Relaxed structures from a DFT study of an O vacancy holding one H in amorphous In-Zn oxide (In:Zn = 1:1)

They can include metastable forms and reference structures, such as a clean host or a free molecule. Learned potentials proposed many of the starting structures, and made any amorphous part.

A periodic cell (HIn36O89Zn36, charge +1), relaxed in r2SCAN:
162
Lattice="12.8171 0 0 0 12.8171 0 0 0 12.8171" pbc="T T T"
O 6.77 0.642 0.029
In 8.207 2.261 0.023
O 0.075 1.12 0.103
O 1.152 6.113 0.092
Zn 6.827 7.364 0.131
In 1.979 2.148 0.249
O 11.167 6.144 0.225
O 12.677 8.989 0.325
O 9.92 3.328 0.581
O 4.53 10.354 0.572
O 4.089 2.586 0.711
O 7.382 9.148 0.783
Zn 11.334 10.254 0.842
O 1.039 11.347 0.94
In 5.381 4.425 0.971
Zn 12.667 7.186 1.045
In 6.405 11.401 0.997
In 3.109 11.811 1.21
Zn 2.279 5.066 1.265
O 6.65 5.963 1.372
O 2.696 7.87 1.377
Zn 9.535 12.669 1.478
Zn 1.274 9.417 1.639
In 10.029 5.056 1.688
O 1.357 3.55 1.819
O 11.266 11.959 1.924
O 2.322 0.81 2.105
In 0.283 0.172 2.173
O 8.168 11.404 2.154
In 4.164 8.893 2.285
O 4.987 12.47 2.288
O 9.257 6.97 2.504
In 8.419 9.207 2.541
O 10.521 9.424 2.52
In 4.252 1.613 2.569
O 6.009 3.068 2.647
O 8.859 1.316 2.848
O 2.681 10.298 2.797
O 0.185 7.863 2.865
Zn 7.553 6.057 3.08
O 5.84 9.639 3.147
H 5.585 3.619 3.337
O 8.594 4.374 3.263
O 11.438 5.003 3.295
O 12.322 1.66 3.521
In 0.32 3.75 3.607
In 11.064 7.64 3.591
Zn 7.717 2.671 3.667
In 11.303 10.931 3.809
Zn 8.202 12.533 3.794
Zn 5.194 11.357 3.948
Zn 10.446 1.517 4.027
In 4.104 5.519 4.133
Zn 1.604 7.444 4.09
O 0.385 11.787 4.095
O 3.608 7.624 4.39
O 3.965 2.094 4.487
O 1.634 5.469 4.487
O 6.298 6.474 4.479
Zn 6.146 8.365 4.604
O 8.181 8.986 4.6
Zn 2.02 10.75 4.595
O 10.029 12.375 4.655
In 9.884 4.871 4.883
O 6.77 12.063 4.908
Zn 0.192 0.71 5.199
O 10.424 6.782 5.337
O 11.241 9.438 5.259
O 3.792 11.459 5.275
Zn 3.485 0.52 5.412
O 6.969 2.11 5.464
O 10.182 2.862 5.47
O 1.468 9.023 5.503
O 0.371 3.213 5.645
Zn 7.388 10.452 5.768
Zn 5.143 2.77 5.86
O 1.765 0.506 6.168
O 4.879 4.637 6.217
O 5.738 9.439 6.16
O 8.288 4.824 6.318
In 9.463 8.422 6.284
In 1.169 4.964 6.497
In 6.631 5.995 6.53
In 3.263 8.172 6.477
Zn 6.896 0.334 6.574
In 10.231 12.07 6.739
O 11.814 0.609 6.84
In 8.422 2.841 6.836
In 12.637 9.338 6.837
O 8.89 10.464 6.987
Zn 4.691 11.031 7.028
In 11.698 2.749 7.099
O 4.319 1.504 7.214
O 8.768 0.674 7.271
O 2.267 6.514 7.408
O 4.958 6.99 7.446
O 7.816 7.613 7.393
O 11.011 8.2 7.736
In 2.235 1.652 7.775
O 12.28 4.847 7.782
O 3.544 9.706 7.83
O 6.271 11.805 7.833
Zn 5.92 8.679 7.895
O 2.288 3.804 8.021
In 3.95 5.168 8.117
O 11.624 10.985 8.063
O 10.016 3.028 8.34
O 0.884 8.826 8.524
O 0.286 2.049 8.644
O 7.163 2.478 8.595
Zn 7.84 10.945 8.668
Zn 5.28 1.898 8.798
In 11.716 6.638 8.884
O 2.025 12.707 9.024
In 12.64 12.722 8.961
Zn 10.773 9.591 9.234
In 9.08 1.368 9.3
Zn 1.85 7.23 9.333
In 2.17 10.303 9.347
In 8.19 7.383 9.468
O 4.792 3.738 9.605
In 0.718 3.847 9.607
O 6.781 5.812 9.567
O 8.847 9.508 9.643
O 9.909 6.038 9.816
O 6.17 8.644 9.756
Zn 10.094 4.143 9.959
O 8.401 12.359 10.023
O 0.494 5.929 10.074
O 3.482 6.162 10.061
O 11.044 0.674 10.211
In 6.886 3.877 10.19
Zn 5.292 6.911 10.193
O 3.809 10.965 10.384
Zn 3.411 0.01 10.451
O 5.161 0.925 10.481
O 11.459 8.232 10.504
O 0.401 11.107 10.533
O 8.756 2.901 10.809
O 2.092 8.564 10.893
Zn 6.707 12.647 10.9
O 11.784 3.751 10.973
Zn 3.531 4.331 11.01
Zn 0.197 9.154 11.231
Zn 10.042 12.167 11.221
O 1.938 3.301 11.27
In 5.008 9.69 11.337
Zn 10.288 7.091 11.61
O 8.372 7.505 11.639
In 8.386 9.627 11.731
O 6.7 10.897 11.711
Zn 12.598 5.289 11.878
O 5.049 7.711 12.049
Zn 0.867 12.211 12.014
In 11.236 2.083 12.11
O 2.711 0.265 12.237
Zn 5.22 1.738 12.238
In 2.94 7.184 12.215
O 10.094 10.616 12.248
O 6.471 3.423 12.257
O 9.682 0.74 12.616
O 3.751 5.239 12.793

A periodic cell (HIn36O89Zn36, charge +1), relaxed in HSE06:
162
Lattice="12.8171 0 0 0 12.8171 0 0 0 12.8171" pbc="T T T"
O 6.782 0.664 0.01
O 0.073 1.125 0.109
O 1.159 6.121 0.099
Zn 6.846 7.366 0.135
O 11.165 6.138 0.213
In 1.972 2.143 0.251
O 12.663 9.006 0.333
O 9.905 3.343 0.559
O 4.556 10.409 0.569
O 4.083 2.589 0.705
O 7.402 9.147 0.787
Zn 11.302 10.259 0.847
O 1.053 11.361 0.948
In 5.386 4.427 0.958
Zn 12.657 7.196 1.034
In 6.418 11.47 0.978
Zn 2.271 5.038 1.25
In 3.111 11.834 1.213
O 6.636 5.963 1.37
O 2.707 7.922 1.355
Zn 9.55 12.715 1.505
Zn 1.28 9.431 1.626
In 10.044 5.047 1.692
O 1.351 3.534 1.827
O 11.27 11.964 1.934
O 2.322 0.814 2.099
O 8.157 11.428 2.143
In 0.286 0.17 2.179
In 4.182 8.942 2.222
O 4.993 12.498 2.279
O 9.28 6.957 2.49
In 8.403 9.243 2.548
O 10.497 9.447 2.535
In 4.241 1.628 2.558
O 6.005 3.07 2.627
O 2.703 10.316 2.782
O 8.874 1.319 2.881
O 0.158 7.847 2.867
Zn 7.561 6.061 3.068
O 5.825 9.623 3.152
H 5.573 3.611 3.311
O 8.592 4.379 3.258
O 11.418 4.932 3.294
O 12.332 1.648 3.523
In 0.317 3.741 3.621
In 11.04 7.666 3.586
Zn 7.711 2.679 3.664
In 11.311 10.935 3.816
Zn 8.225 12.528 3.809
Zn 5.22 11.37 3.934
Zn 10.46 1.526 4.053
In 4.178 5.543 4.137
Zn 1.583 7.404 4.088
O 0.387 11.782 4.086
O 3.995 2.084 4.473
O 1.534 5.449 4.505
O 6.313 6.489 4.487
O 3.571 7.584 4.451
Zn 6.132 8.378 4.626
O 8.194 8.985 4.591
Zn 2.031 10.745 4.58
O 10.05 12.366 4.67
In 9.874 4.868 4.875
O 6.796 12.042 4.915
Zn 0.2 0.708 5.207
O 10.412 6.779 5.308
O 11.245 9.438 5.255
O 3.805 11.476 5.254
Zn 3.485 0.539 5.426
O 6.981 2.106 5.472
O 10.182 2.874 5.487
O 1.457 9.039 5.509
O 0.367 3.175 5.658
Zn 7.413 10.431 5.79
Zn 5.151 2.776 5.859
O 1.77 0.498 6.176
O 4.905 4.641 6.236
O 5.781 9.437 6.187
O 8.269 4.814 6.295
In 9.472 8.405 6.283
In 1.155 4.931 6.502
In 6.643 6.025 6.539
In 3.186 8.139 6.496
Zn 6.926 0.327 6.572
In 10.243 12.068 6.746
In 8.422 2.85 6.836
In 12.633 9.346 6.833
O 11.818 0.602 6.853
O 8.926 10.457 6.992
Zn 4.708 11.03 6.967
In 11.695 2.735 7.106
O 4.298 1.523 7.221
O 8.789 0.675 7.275
O 2.248 6.477 7.418
O 7.87 7.573 7.392
O 4.947 6.965 7.455
O 11.047 8.178 7.716
In 2.221 1.643 7.776
O 12.271 4.83 7.776
O 3.636 9.645 7.85
O 6.277 11.8 7.826
O 2.28 3.791 8.032
Zn 5.691 8.724 7.964
In 3.943 5.157 8.112
O 11.636 10.978 8.061
O 10.015 3.025 8.335
O 0.96 8.847 8.464
O 7.163 2.483 8.587
O 0.287 2.038 8.652
Zn 7.855 10.949 8.658
Zn 5.276 1.908 8.796
In 11.687 6.603 8.871
O 2.023 12.696 9.018
In 12.644 12.707 8.969
Zn 10.763 9.563 9.215
In 9.092 1.374 9.289
Zn 1.828 7.208 9.344
In 2.196 10.275 9.355
In 8.156 7.403 9.459
O 4.791 3.746 9.604
In 0.711 3.828 9.612
O 6.784 5.819 9.626
O 8.842 9.51 9.648
O 9.893 6.034 9.806
O 6.158 8.642 9.782
Zn 10.098 4.138 9.96
O 8.397 12.383 10.013
O 0.467 5.905 10.056
O 3.479 6.157 10.063
O 11.048 0.669 10.208
In 6.877 3.879 10.173
Zn 5.286 6.901 10.232
O 3.807 10.935 10.403
O 5.147 0.922 10.475
O 11.472 8.214 10.48
O 0.425 11.103 10.531
Zn 3.407 12.803 10.453
O 8.738 2.903 10.785
O 2.072 8.538 10.891
Zn 6.7 12.652 10.883
O 11.784 3.736 10.979
Zn 3.515 4.339 11.008
Zn 0.185 9.159 11.236
Zn 10.015 12.189 11.228
O 1.923 3.31 11.285
In 5.034 9.698 11.36
Zn 10.281 7.079 11.588
O 8.373 7.524 11.625
In 8.391 9.629 11.734
O 6.717 10.907 11.719
Zn 12.601 5.295 11.874
Zn 0.874 12.21 12.021
In 11.243 2.083 12.119
O 5.035 7.733 12.077
O 2.712 0.271 12.24
Zn 5.222 1.749 12.228
O 6.469 3.43 12.242
In 2.936 7.186 12.222
O 10.096 10.614 12.224
O 9.685 0.762 12.624
In 8.211 2.284 12.795
O 3.755 5.244 12.799

A periodic cell (HIn36O89Zn36, charge +1), relaxed in r2SCAN:
162
Lattice="12.8171 0 0 0 12.8171 0 0 0 12.8171" pbc="T T T"
O 6.579 0.485 0.107
O 12.756 1.26 0.088
O 1.185 6.078 0.069
Zn 6.797 7.329 0.122
In 1.911 2.262 0.235
O 11.167 6.166 0.25
O 12.678 9.011 0.309
O 4.367 10.273 0.533
O 4.023 2.565 0.591
In 7.96 2.093 0.688
O 9.715 3.327 0.653
O 7.319 9.118 0.809
Zn 11.29 10.207 0.83
O 0.951 11.443 0.936
In 5.422 4.323 0.965
Zn 12.752 7.185 0.983
In 6.29 11.256 1.015
In 3.025 11.836 1.155
Zn 9.486 12.316 1.241
O 6.709 5.878 1.309
Zn 2.436 5.301 1.455
O 2.924 7.335 1.525
In 9.879 5.09 1.618
O 1.433 3.717 1.828
Zn 1.018 9.597 1.757
O 11.254 11.944 1.891
In 0.227 0.301 2.112
O 2.329 0.876 2.074
O 6.236 2.742 2.216
In 4.077 8.816 2.234
O 8.092 11.348 2.17
O 4.877 12.353 2.299
In 4.427 1.572 2.38
O 9.163 7.01 2.425
In 8.411 9.178 2.547
O 10.537 9.403 2.583
O 2.563 10.188 2.734
O 8.704 1.415 2.764
O 0.207 7.936 2.818
Zn 7.472 6.065 3.062
O 5.729 9.633 3.113
O 11.36 5.167 3.213
O 8.543 4.434 3.316
In 11.06 7.468 3.387
O 12.262 1.751 3.461
In 0.26 3.874 3.526
Zn 7.531 2.788 3.681
Zn 8.14 12.606 3.703
In 11.271 11.01 3.79
Zn 10.353 1.585 3.889
Zn 5.133 11.316 3.973
In 4.171 5.537 4.077
Zn 1.612 7.469 4.073
O 0.398 11.838 4.052
O 4.04 2.016 4.395
O 3.613 7.647 4.424
H 3.09 2.219 4.511
O 1.574 5.537 4.465
O 6.269 6.499 4.485
Zn 1.964 10.699 4.55
Zn 6.071 8.392 4.584
O 8.124 9.009 4.599
O 9.96 12.481 4.568
In 9.865 4.938 4.9
O 6.719 12.1 4.86
Zn 0.203 0.719 5.121
O 10.432 6.909 5.256
O 3.712 11.387 5.298
O 10.129 2.895 5.387
O 6.923 2.124 5.467
O 1.394 9.026 5.512
O 11.12 9.937 5.545
O 0.173 3.446 5.563
Zn 3.601 0.388 5.656
Zn 7.346 10.492 5.725
O 1.898 1.197 5.787
Zn 5.163 2.811 5.903
O 4.852 4.651 6.195
O 5.707 9.449 6.17
O 8.293 4.842 6.338
In 9.46 8.511 6.263
In 1.102 5.064 6.489
In 6.63 5.995 6.532
In 3.263 8.177 6.474
Zn 6.956 0.315 6.558
In 10.268 11.995 6.641
O 11.881 0.568 6.741
In 8.435 2.833 6.8
In 12.625 9.41 6.899
In 11.674 2.725 7.007
O 8.792 10.499 7.002
Zn 4.692 10.971 7.132
O 8.815 0.655 7.238
O 4.303 1.525 7.191
O 2.26 6.557 7.423
O 7.836 7.618 7.387
O 4.97 6.985 7.451
In 2.179 1.74 7.743
O 10.996 8.245 7.73
O 12.266 4.905 7.837
O 3.413 9.74 7.794
O 6.237 11.845 7.817
Zn 6.027 8.633 7.861
O 2.245 3.859 7.981
In 3.938 5.168 8.118
O 11.581 11.051 8.163
O 10.04 3.021 8.251
O 0.231 2.077 8.598
O 7.184 2.475 8.576
O 0.818 8.83 8.611
Zn 7.815 10.986 8.677
Zn 5.309 1.906 8.789
In 11.759 6.728 8.912
O 1.987 12.732 8.876
In 12.589 12.767 8.993
In 9.066 1.385 9.283
Zn 10.739 9.635 9.259
Zn 1.883 7.245 9.359
In 2.123 10.338 9.354
In 8.214 7.37 9.473
O 4.834 3.737 9.571
In 0.658 3.894 9.583
O 6.837 5.774 9.599
O 6.155 8.626 9.731
O 8.825 9.527 9.669
Zn 10.124 4.19 9.838
O 9.949 6.093 9.805
O 8.324 12.383 10.025
O 0.503 5.987 10.108
O 3.498 6.157 10.052
O 10.989 0.669 10.244
Zn 5.332 6.862 10.181
In 6.994 3.83 10.256
O 3.803 11.012 10.304
Zn 3.333 0.046 10.42
O 5.121 0.889 10.425
O 11.439 8.316 10.552
O 0.411 11.161 10.554
O 8.917 2.932 10.747
O 2.159 8.582 10.946
O 11.758 3.785 10.979
Zn 3.566 4.263 10.997
Zn 6.661 12.625 10.977
O 1.929 3.28 11.171
Zn 0.244 9.171 11.21
Zn 9.918 12.212 11.231
In 4.906 9.657 11.272
Zn 10.303 7.095 11.617
O 8.379 7.502 11.654
In 8.307 9.607 11.732
O 6.608 10.829 11.704
Zn 12.616 5.25 11.908
O 5.056 7.701 12.02
Zn 0.735 12.357 12.014
Zn 5.2 1.739 12.148
In 10.941 2.183 12.092
O 2.594 0.303 12.185
O 6.527 3.29 12.242
In 2.986 7.081 12.188
O 9.89 10.743 12.438
O 9.469 0.766 12.651
O 3.818 5.157 12.74

A periodic cell (HIn36O89Zn36, charge +1), relaxed in HSE06:
162
Lattice="12.8171 0 0 0 12.8171 0 0 0 12.8171" pbc="T T T"
O 6.603 0.495 0.102
O 12.76 1.264 0.1
O 1.196 6.089 0.067
Zn 6.802 7.345 0.119
In 1.906 2.263 0.246
O 11.175 6.159 0.244
O 12.67 9.024 0.315
O 4.388 10.32 0.524
O 4.019 2.569 0.594
O 9.712 3.341 0.64
In 7.971 2.103 0.681
O 7.334 9.131 0.815
Zn 11.27 10.2 0.843
O 0.968 11.452 0.946
In 5.43 4.323 0.95
Zn 12.756 7.192 0.976
In 6.303 11.29 1.002
In 3.029 11.858 1.159
Zn 9.504 12.325 1.246
O 6.658 5.905 1.316
Zn 2.436 5.291 1.443
O 2.922 7.383 1.509
In 9.907 5.085 1.625
O 1.412 3.718 1.838
Zn 1.028 9.596 1.754
O 11.265 11.937 1.904
In 0.231 0.298 2.116
O 2.329 0.884 2.071
O 6.229 2.751 2.205
In 4.087 8.856 2.171
O 8.09 11.356 2.157
O 4.884 12.38 2.288
In 4.421 1.59 2.38
O 9.18 7.005 2.403
In 8.412 9.19 2.549
O 10.527 9.408 2.602
O 2.577 10.197 2.724
O 8.708 1.417 2.758
O 0.187 7.93 2.821
Zn 7.48 6.066 3.04
O 5.706 9.624 3.112
O 11.349 5.154 3.222
O 8.547 4.439 3.305
In 11.049 7.467 3.387
O 12.265 1.745 3.454
In 0.255 3.882 3.544
Zn 7.531 2.789 3.67
Zn 8.155 12.601 3.699
In 11.279 11.009 3.801
Zn 10.357 1.586 3.899
Zn 5.146 11.326 3.959
In 4.209 5.549 4.071
Zn 1.601 7.46 4.086
O 0.399 11.832 4.05
O 4.038 2.019 4.388
H 3.093 2.218 4.511
O 1.471 5.544 4.49
O 6.282 6.499 4.484
O 3.598 7.612 4.482
Zn 1.978 10.691 4.547
Zn 6.042 8.39 4.581
O 8.123 9.005 4.588
O 9.971 12.473 4.572
In 9.844 4.937 4.895
O 6.737 12.09 4.858
Zn 0.208 0.722 5.117
O 10.394 6.907 5.234
O 3.727 11.404 5.291
O 10.121 2.907 5.39
O 6.933 2.127 5.468
O 1.39 9.034 5.524
O 11.127 9.928 5.541
O 0.171 3.417 5.574
Zn 3.603 0.401 5.663
Zn 7.35 10.478 5.731
O 1.9 1.195 5.791
Zn 5.166 2.805 5.905
O 4.867 4.645 6.214
O 5.725 9.433 6.175
O 8.276 4.835 6.329
In 9.456 8.506 6.259
In 1.087 5.043 6.499
In 6.626 5.993 6.52
In 3.232 8.15 6.5
Zn 6.977 0.306 6.554
In 10.276 11.997 6.641
O 11.876 0.568 6.736
In 8.431 2.836 6.803
In 12.62 9.407 6.894
In 11.665 2.714 7.005
O 8.814 10.495 6.995
Zn 4.696 10.947 7.098
O 8.828 0.656 7.244
O 4.294 1.534 7.201
O 2.256 6.526 7.432
O 7.845 7.6 7.397
O 4.977 6.954 7.469
In 2.163 1.739 7.735
O 11.006 8.226 7.711
O 12.258 4.903 7.832
O 3.431 9.713 7.802
O 6.249 11.82 7.795
Zn 6.019 8.602 7.862
O 2.236 3.847 7.993
In 3.931 5.154 8.119
O 10.037 3.021 8.24
O 11.588 11.052 8.155
O 0.221 2.075 8.592
O 7.182 2.48 8.573
O 0.83 8.832 8.584
Zn 7.836 10.995 8.67
Zn 5.301 1.917 8.801
In 11.739 6.71 8.903
O 1.978 12.751 8.877
In 12.592 12.759 8.994
Zn 10.738 9.614 9.236
In 9.075 1.396 9.277
Zn 1.863 7.219 9.368
In 2.129 10.3 9.359
In 8.204 7.372 9.485
O 4.833 3.746 9.581
In 0.645 3.876 9.584
O 6.849 5.78 9.674
O 6.155 8.627 9.735
O 8.827 9.527 9.675
Zn 10.126 4.182 9.843
O 9.939 6.092 9.8
O 8.327 12.404 10.017
O 0.477 5.962 10.093
O 3.496 6.151 10.054
O 10.996 0.67 10.236
Zn 5.322 6.867 10.187
In 6.99 3.827 10.254
O 3.779 10.988 10.323
Zn 3.328 0.029 10.42
O 5.113 0.886 10.432
O 11.445 8.302 10.534
O 0.43 11.161 10.548
O 8.9 2.934 10.729
O 2.135 8.556 10.938
O 11.755 3.771 10.987
Zn 3.543 4.277 10.999
Zn 6.667 12.635 10.971
O 1.903 3.3 11.194
Zn 0.234 9.172 11.213
Zn 9.905 12.236 11.234
In 4.934 9.671 11.266
Zn 10.304 7.087 11.609
O 8.388 7.527 11.656
In 8.317 9.617 11.735
O 6.624 10.836 11.704
Zn 12.629 5.247 11.906
O 5.043 7.732 12.024
Zn 0.755 12.35 12.021
In 10.958 2.184 12.107
O 2.602 0.312 12.193
Zn 5.209 1.739 12.158
O 6.535 3.29 12.242
In 2.99 7.089 12.192
O 9.89 10.754 12.432
O 9.487 0.785 12.66
O 3.826 5.167 12.749

A periodic cell (HIn36O89Zn36, charge +1), relaxed in r2SCAN:
162
Lattice="12.8171 0 0 0 12.8171 0 0 0 12.8171" pbc="T T T"
O 6.637 0.465 0.11
O 12.747 1.197 0.085
Zn 6.813 7.308 0.106
O 11.234 6.123 0.246
O 1.279 6.177 0.179
In 1.909 2.158 0.251
O 12.678 8.988 0.333
O 4.031 2.512 0.633
O 4.366 10.216 0.594
In 8.003 2.078 0.725
O 9.753 3.324 0.692
O 7.328 9.094 0.8
Zn 11.271 10.182 0.811
O 0.949 11.415 0.934
In 5.453 4.254 0.987
In 6.295 11.242 1.029
Zn 12.699 7.182 1.052
In 3.028 11.812 1.158
Zn 9.495 12.285 1.225
Zn 2.437 5.056 1.33
H 4.443 6.738 1.401
O 6.339 6.065 1.463
O 3.551 7.14 1.501
In 9.992 5.073 1.681
O 1.316 3.625 1.79
Zn 0.916 9.649 1.833
O 11.244 11.908 1.913
In 0.21 0.254 2.133
O 2.301 0.821 2.087
O 6.304 2.705 2.187
O 8.107 11.328 2.168
O 4.879 12.348 2.28
In 4.074 8.911 2.427
In 4.4 1.584 2.474
O 9.189 6.967 2.466
In 8.404 9.152 2.545
O 10.519 9.375 2.523
O 8.741 1.389 2.809
O 2.498 10.166 2.78
O 0.231 7.927 2.859
Zn 7.473 6.044 3.048
O 5.815 9.667 3.161
O 8.519 4.402 3.29
O 11.404 5.108 3.284
O 12.265 1.705 3.501
In 0.291 3.812 3.589
In 11.072 7.58 3.562
Zn 7.517 2.744 3.716
Zn 8.181 12.567 3.708
In 11.252 10.943 3.812
Zn 10.362 1.563 3.926
Zn 5.202 11.38 3.986
In 4.204 5.477 4.118
O 0.356 11.787 4.058
Zn 1.563 7.451 4.205
O 4.085 2.034 4.399
O 3.597 7.627 4.396
O 1.521 5.51 4.498
O 6.285 6.478 4.516
Zn 6.181 8.374 4.597
O 8.169 9.005 4.613
Zn 1.969 10.767 4.635
O 9.989 12.411 4.62
In 9.832 4.883 4.884
O 6.785 12.088 4.886
Zn 0.162 0.724 5.154
Zn 3.464 0.53 5.324
O 10.397 6.799 5.321
O 11.245 9.456 5.267
O 3.747 11.444 5.255
O 10.17 2.874 5.426
O 6.957 2.129 5.512
O 1.464 9.025 5.546
O 0.361 3.236 5.622
Zn 5.118 2.77 5.842
Zn 7.361 10.483 5.789
O 1.76 0.548 6.098
O 4.887 4.636 6.221
O 5.696 9.418 6.154
In 9.479 8.448 6.282
O 8.297 4.824 6.362
In 1.17 4.969 6.511
In 3.331 8.171 6.485
Zn 6.896 0.345 6.565
In 6.643 5.982 6.571
In 10.216 12.085 6.71
O 11.816 0.598 6.805
In 8.444 2.832 6.85
In 12.636 9.346 6.862
O 8.888 10.469 6.989
Zn 4.656 11.028 7.03
In 11.707 2.74 7.054
O 4.318 1.504 7.213
O 8.762 0.666 7.29
O 2.305 6.515 7.397
O 7.841 7.624 7.398
O 4.997 6.977 7.521
In 2.235 1.628 7.755
O 12.317 4.863 7.835
O 11.02 8.203 7.753
O 3.475 9.737 7.813
O 6.285 11.753 7.759
Zn 6.027 8.682 7.873
O 2.289 3.785 8.016
In 3.96 5.119 8.116
O 11.626 10.988 8.05
O 10.059 3.016 8.29
O 0.284 2.037 8.621
O 7.205 2.465 8.637
O 0.852 8.799 8.587
Zn 7.849 10.952 8.677
Zn 5.315 1.906 8.793
In 11.798 6.691 8.931
O 1.992 12.672 8.993
In 12.605 12.733 8.955
In 9.076 1.381 9.329
Zn 1.908 7.23 9.313
Zn 10.8 9.605 9.25
In 2.131 10.342 9.336
In 8.249 7.361 9.473
O 4.872 3.728 9.594
In 0.695 3.839 9.607
O 6.881 5.755 9.569
O 6.218 8.641 9.735
O 8.881 9.511 9.675
O 9.98 6.075 9.818
Zn 10.163 4.174 9.883
O 3.513 6.125 10.04
O 8.341 12.352 10.03
O 0.558 5.948 10.126
Zn 5.359 6.862 10.077
O 11.005 0.629 10.211
In 7.027 3.829 10.279
O 3.782 10.966 10.376
Zn 3.382 0.013 10.453
O 5.146 0.885 10.454
O 11.478 8.277 10.562
O 0.363 11.096 10.55
O 8.956 2.926 10.796
O 2.173 8.54 10.943
O 11.808 3.788 11.02
Zn 3.6 4.178 10.984
Zn 6.688 12.608 10.988
Zn 0.277 9.134 11.237
Zn 9.953 12.197 11.228
O 1.915 3.314 11.263
In 4.915 9.621 11.302
Zn 10.333 7.061 11.628
O 8.4 7.468 11.672
In 8.305 9.589 11.723
O 6.602 10.812 11.722
Zn 12.739 5.257 11.942
O 5.086 7.64 11.943
Zn 0.719 12.299 11.997
In 10.97 2.187 12.121
In 3.036 7.002 12.078
O 2.586 0.253 12.196
Zn 5.242 1.702 12.204
O 6.562 3.296 12.263
O 9.882 10.733 12.43
O 9.504 0.759 12.655
O 3.84 5.081 12.721

A periodic cell (HIn36O89Zn36, charge +1), relaxed in HSE06:
162
Lattice="12.8171 0 0 0 12.8171 0 0 0 12.8171" pbc="T T T"
O 6.653 0.473 0.104
O 12.747 1.203 0.097
Zn 6.816 7.324 0.104
O 11.238 6.116 0.244
O 1.29 6.18 0.185
In 1.906 2.154 0.258
O 12.663 8.998 0.338
O 4.028 2.515 0.637
O 4.381 10.255 0.587
In 8.006 2.09 0.721
O 9.741 3.342 0.682
O 7.339 9.106 0.805
Zn 11.245 10.178 0.82
O 0.963 11.424 0.943
In 5.464 4.256 0.973
Zn 12.703 7.186 1.046
In 6.302 11.273 1.014
In 3.03 11.827 1.157
Zn 9.512 12.3 1.234
Zn 2.433 5.034 1.326
O 6.36 6.051 1.439
H 4.438 6.747 1.398
O 3.567 7.179 1.494
In 10.007 5.071 1.689
O 1.309 3.613 1.807
Zn 0.913 9.652 1.83
O 11.255 11.903 1.925
In 0.216 0.252 2.139
O 2.302 0.821 2.079
O 6.311 2.711 2.167
O 8.1 11.341 2.154
O 4.883 12.365 2.266
In 4.091 8.942 2.387
In 4.402 1.594 2.466
O 9.209 6.968 2.452
In 8.396 9.175 2.549
O 10.499 9.393 2.54
O 8.75 1.39 2.806
O 2.505 10.152 2.766
O 0.2 7.922 2.863
Zn 7.484 6.046 3.03
O 5.804 9.666 3.163
O 8.525 4.409 3.291
O 11.389 5.068 3.291
O 12.272 1.693 3.502
In 0.283 3.811 3.604
In 11.05 7.6 3.563
Zn 7.521 2.745 3.706
Zn 8.2 12.563 3.706
In 11.26 10.943 3.822
Zn 10.369 1.569 3.937
Zn 5.217 11.396 3.975
In 4.233 5.495 4.1
O 0.36 11.774 4.056
Zn 1.551 7.44 4.207
O 4.125 2.008 4.388
O 3.585 7.609 4.428
O 1.438 5.513 4.526
O 6.297 6.484 4.507
Zn 6.172 8.381 4.599
O 8.17 9.004 4.606
Zn 1.982 10.746 4.627
O 10.004 12.403 4.63
In 9.825 4.881 4.883
O 6.804 12.083 4.882
Zn 0.162 0.71 5.158
O 3.756 11.453 5.24
Zn 3.463 0.538 5.34
O 10.365 6.802 5.296
O 11.243 9.453 5.267
O 10.166 2.883 5.435
O 6.971 2.136 5.515
O 0.344 3.232 5.632
O 1.453 9.022 5.554
Zn 5.121 2.769 5.842
Zn 7.364 10.479 5.803
O 1.762 0.573 6.1
O 4.894 4.636 6.226
O 5.716 9.41 6.162
In 9.474 8.441 6.281
O 8.286 4.821 6.354
In 1.156 4.957 6.523
In 6.64 5.979 6.549
In 3.303 8.146 6.497
Zn 6.921 0.342 6.557
In 10.221 12.086 6.714
O 11.814 0.595 6.812
In 8.445 2.839 6.852
In 12.628 9.338 6.859
O 8.908 10.464 6.986
Zn 4.662 11.002 7.005
In 11.704 2.73 7.058
O 4.3 1.525 7.227
O 8.779 0.668 7.296
O 2.304 6.495 7.406
O 7.849 7.604 7.407
O 5.002 6.949 7.524
O 11.029 8.181 7.736
O 6.299 11.736 7.734
In 2.223 1.629 7.758
O 12.31 4.859 7.838
O 3.479 9.716 7.804
Zn 6.016 8.648 7.874
O 2.279 3.782 8.027
O 11.632 10.984 8.039
In 3.954 5.11 8.112
O 10.059 3.018 8.281
O 0.281 2.035 8.624
O 7.206 2.469 8.633
O 0.863 8.806 8.568
Zn 7.867 10.966 8.673
Zn 5.309 1.92 8.804
In 11.779 6.672 8.928
O 1.98 12.671 8.986
In 12.603 12.725 8.953
Zn 10.797 9.583 9.231
In 9.085 1.392 9.323
Zn 1.891 7.215 9.324
In 2.131 10.324 9.325
In 8.239 7.363 9.484
O 4.87 3.741 9.597
In 0.687 3.826 9.613
O 6.894 5.762 9.646
O 6.212 8.637 9.739
O 8.879 9.511 9.68
O 9.97 6.073 9.815
Zn 10.167 4.167 9.887
O 3.512 6.119 10.046
O 8.337 12.376 10.024
O 0.535 5.928 10.116
Zn 5.354 6.859 10.091
O 11.005 0.622 10.195
In 7.026 3.824 10.276
O 3.761 10.937 10.381
O 5.132 0.881 10.457
O 11.484 8.263 10.545
O 0.377 11.096 10.547
Zn 3.375 12.806 10.454
O 8.943 2.927 10.78
O 2.155 8.513 10.944
O 11.807 3.772 11.028
Zn 3.583 4.196 10.984
Zn 6.685 12.616 10.983
Zn 0.271 9.137 11.238
Zn 9.933 12.224 11.232
O 1.902 3.325 11.279
In 4.933 9.629 11.296
Zn 10.334 7.055 11.622
O 8.411 7.497 11.672
In 8.311 9.6 11.725
O 6.61 10.815 11.72
Zn 12.744 5.258 11.941
O 5.073 7.664 11.948
Zn 0.732 12.294 12.004
In 10.978 2.196 12.145
In 3.04 7.004 12.083
O 2.59 0.258 12.2
Zn 5.247 1.703 12.208
O 6.562 3.292 12.255
O 9.875 10.746 12.426
O 9.516 0.782 12.666
O 3.846 5.089 12.735
